Relaxed structures: Pm-3m YPt3(100) on Pm-3m HoTl(100)

4 cells of YPt3(100) on 5 of HoTl(100), with [001] along [012]; the film is strained by +2.0% and +2.0% in the plane and −2.0% along its normal. The learned potential PET-MAD placed the film on the substrate, for up to three pairs of terminations. DFT then relaxed up to 6 Å on each side of the interface, with the rest of the substrate held and the rest of the film rigid, and the same atoms of each slab alone.

The interface (20 Ho, 36 Pt, 20 Tl and 12 Y atoms), relaxed in r2SCAN+rVV10:
88
Lattice="3.7311 7.4621 0 -7.4621 3.7311 0 0 0 38.4" pbc="T T F"
Tl -1.864 1.862 6.504
Tl -5.595 5.593 6.504
Tl -1.864 5.593 6.504
Tl 1.867 5.593 6.504
Tl -1.864 9.324 6.504
Ho 0.001 0 8.237
Ho -3.73 3.731 8.237
Ho 0.001 3.731 8.237
Ho -3.73 7.462 8.237
Ho 0.001 7.462 8.237
Tl -1.859 1.87 10.089
Tl -5.59 5.601 10.089
Tl -1.859 5.601 10.089
Tl 1.873 5.601 10.089
Tl -1.859 9.332 10.089
Ho 0 0 12.033
Ho -3.731 3.731 12.033
Ho 0 3.731 12.033
Ho -3.731 7.462 12.033
Ho 0 7.462 12.033
Tl -1.866 1.865 13.898
Tl -5.597 5.597 13.898
Tl -1.866 5.597 13.898
Tl 1.865 5.597 13.898
Tl -1.866 9.328 13.898
Ho -3.683 3.682 15.669
Ho -3.733 7.397 15.818
Ho -0.109 0.195 15.869
Ho -0.046 7.457 15.926
Ho -0.079 3.694 15.97
Tl -1.941 9.54 17.421
Tl 1.924 5.578 17.477
Tl -5.353 5.36 17.728
Tl -2.051 5.446 17.757
Tl -2.209 2.063 18.029
Ho -0.23 0.115 19.66
Ho 0.572 3.506 19.662
Ho 0.034 6.767 19.745
Ho -3.418 7.911 19.691
Pt -0.75 9.383 19.873
Ho -3.287 4.265 20.856
Pt 2.077 5.589 21.221
Pt -4.727 6.49 21.612
Pt 1.197 8.464 21.601
Pt 0.132 1.826 21.702
Pt -0.687 4.708 21.732
Pt -1.739 7.375 21.74
Pt -2.636 10.115 21.701
Pt -2.695 5.506 23.641
Pt 2.949 7.399 23.644
Y -1.746 2.755 23.709
Pt 1.056 3.691 23.744
Y -5.454 4.588 23.693
Y 0.233 6.538 23.664
Y -3.664 8.334 23.66
Pt -0.779 9.294 23.68
Pt 0.138 1.814 25.673
Pt -3.593 3.692 25.66
Pt -0.805 4.652 25.658
Pt 2.009 5.564 25.677
Pt -4.515 6.473 25.663
Pt -1.726 7.422 25.656
Pt 1.081 8.361 25.673
Pt -2.666 10.204 25.658
Y -1.725 2.761 27.671
Pt 1.076 3.695 27.652
Y -5.456 4.627 27.671
Pt -2.655 5.56 27.652
Y 0.14 6.492 27.671
Pt 2.941 7.426 27.652
Y -3.591 8.358 27.671
Pt -0.79 9.291 27.652
Pt 0.141 1.832 29.695
Pt -3.591 3.698 29.695
Pt -0.792 4.627 29.694
Pt 2.006 5.563 29.695
Pt -4.523 6.493 29.694
Pt -1.725 7.429 29.695
Pt 1.073 8.358 29.694
Pt -2.658 10.224 29.694
Pt 1.072 3.697 31.522
Pt -2.659 5.562 31.522
Pt 2.937 7.428 31.522
Pt -0.794 9.293 31.522
Y -1.73 2.764 31.802
Y -5.461 4.629 31.802
Y 0.136 6.495 31.802
Y -3.595 8.36 31.802

The strained slab of Pm-3m YPt3(100) alone (36 Pt and 12 Y atoms), relaxed in r2SCAN+rVV10:
48
Lattice="3.7311 7.4621 0 -7.4621 3.7311 0 0 0 24" pbc="T T F"
Pt -2.188 6.525 6.862
Pt 1.466 8.169 6.92
Pt -1.062 8.797 6.914
Pt -3.078 10.442 6.916
Pt 0.174 1.928 7.037
Pt -0.534 4.545 7.017
Pt -4.766 6.661 7.022
Pt 1.972 5.525 7.139
Y -1.793 2.764 8.903
Y -5.442 4.587 8.905
Y 0.05 6.566 8.932
Y -3.504 8.344 8.932
Pt 1.057 3.696 9.108
Pt 2.918 7.42 9.093
Pt -2.714 5.485 9.185
Pt -0.769 9.368 9.36
Pt 0.129 1.84 11.015
Pt -0.784 4.618 11.022
Pt 1.986 5.553 11.013
Pt -4.562 6.507 11.022
Pt 1.119 8.331 11.041
Pt -2.734 10.257 11.041
Pt -3.591 3.726 11.081
Pt -1.754 7.402 11.092
Y -1.742 2.763 13.037
Pt 1.059 3.697 13.019
Y -5.473 4.629 13.037
Pt -2.672 5.562 13.019
Y 0.124 6.494 13.037
Pt 2.924 7.428 13.019
Y -3.607 8.36 13.037
Pt -0.807 9.293 13.019
Pt 0.124 1.834 15.061
Pt -3.607 3.7 15.061
Pt -0.809 4.629 15.06
Pt 1.989 5.565 15.061
Pt -4.54 6.495 15.06
Pt -1.742 7.431 15.061
Pt 1.057 8.36 15.06
Pt -2.674 10.226 15.06
Pt 1.055 3.699 16.888
Pt -2.676 5.565 16.888
Pt 2.921 7.43 16.888
Pt -0.81 9.296 16.888
Y -1.746 2.766 17.168
Y -5.477 4.631 17.168
Y 0.119 6.497 17.168
Y -3.612 8.362 17.168
